Relaxed structures: P4/nmm TaMoN(001) on Fm-3m SrS(100)

2 cells of TaMoN(001) on 1 of SrS(100), with [1-10] along [011]; the film is strained by −1.9% and −1.9% in the plane and +1.4% along its normal. The learned potential PET-MAD placed the film on the substrate, for up to three pairs of terminations. DFT then relaxed up to 6 Å on each side of the interface, with the rest of the substrate held and the rest of the film rigid, and the same atoms of each slab alone.

The interface (8 Mo, 8 N, 6 S, 6 Sr and 8 Ta atoms), relaxed in r2SCAN+rVV10:
36
Lattice="4.2603 0 0 0 4.2603 0 0 0 44.8" pbc="T T F"
S 0.004 0.003 6.637
Sr 2.134 2.133 6.683
Sr 0.005 0.004 9.625
S 2.133 2.134 9.641
S 0 0 12.647
Sr 2.13 2.13 12.647
Sr 0 0 15.66
S 2.13 2.13 15.66
Sr 2.128 2.127 18.67
S 4.258 4.257 18.671
Sr 4.259 4.253 21.621
S 2.125 2.124 21.665
N 4.244 2.129 24.31
N 2.113 4.259 24.31
Ta 2.114 2.129 24.531
Ta 4.243 4.26 24.807
Mo 4.244 2.129 26.539
Mo 2.113 4.259 26.539
Mo 2.113 2.129 28.077
Mo 4.243 4.259 28.062
Ta 4.244 2.129 29.919
Ta 2.113 4.259 29.919
N 2.113 2.129 30.267
N 4.243 4.259 30.267
N 4.243 2.129 32.204
N 2.113 4.259 32.204
Ta 2.113 2.129 32.55
Ta 4.244 4.259 32.55
Mo 4.238 2.126 34.395
Mo 2.108 4.256 34.395
Mo 2.11 2.125 35.911
Mo 4.24 4.255 35.911
Ta 4.241 2.126 37.771
Ta 2.111 4.256 37.771
N 2.111 2.125 38.142
N 4.241 4.255 38.142

The strained slab of P4/nmm TaMoN(001) alone (8 Mo, 8 N and 8 Ta atoms), relaxed in r2SCAN+rVV10:
24
Lattice="4.2603 0 0 0 4.2603 0 0 0 26.88" pbc="T T F"
N 2.114 0.001 6.515
N 4.244 2.131 6.515
Ta 4.244 0.001 6.902
Ta 2.114 2.131 6.902
Mo 2.114 0.001 8.747
Mo 4.244 2.131 8.747
Mo 4.244 0.001 10.276
Mo 2.114 2.131 10.276
Ta 2.114 0.001 12.124
Ta 4.244 2.131 12.124
N 4.243 0.001 12.472
N 2.113 2.131 12.472
N 2.113 0.001 14.409
N 4.243 2.131 14.409
Ta 4.244 0.001 14.755
Ta 2.114 2.131 14.755
Mo 4.238 2.127 16.6
Mo 2.108 4.258 16.6
Mo 2.11 2.127 18.116
Mo 4.24 4.257 18.116
Ta 4.242 2.128 19.976
Ta 2.111 4.258 19.976
N 2.111 2.127 20.347
N 4.241 4.257 20.347
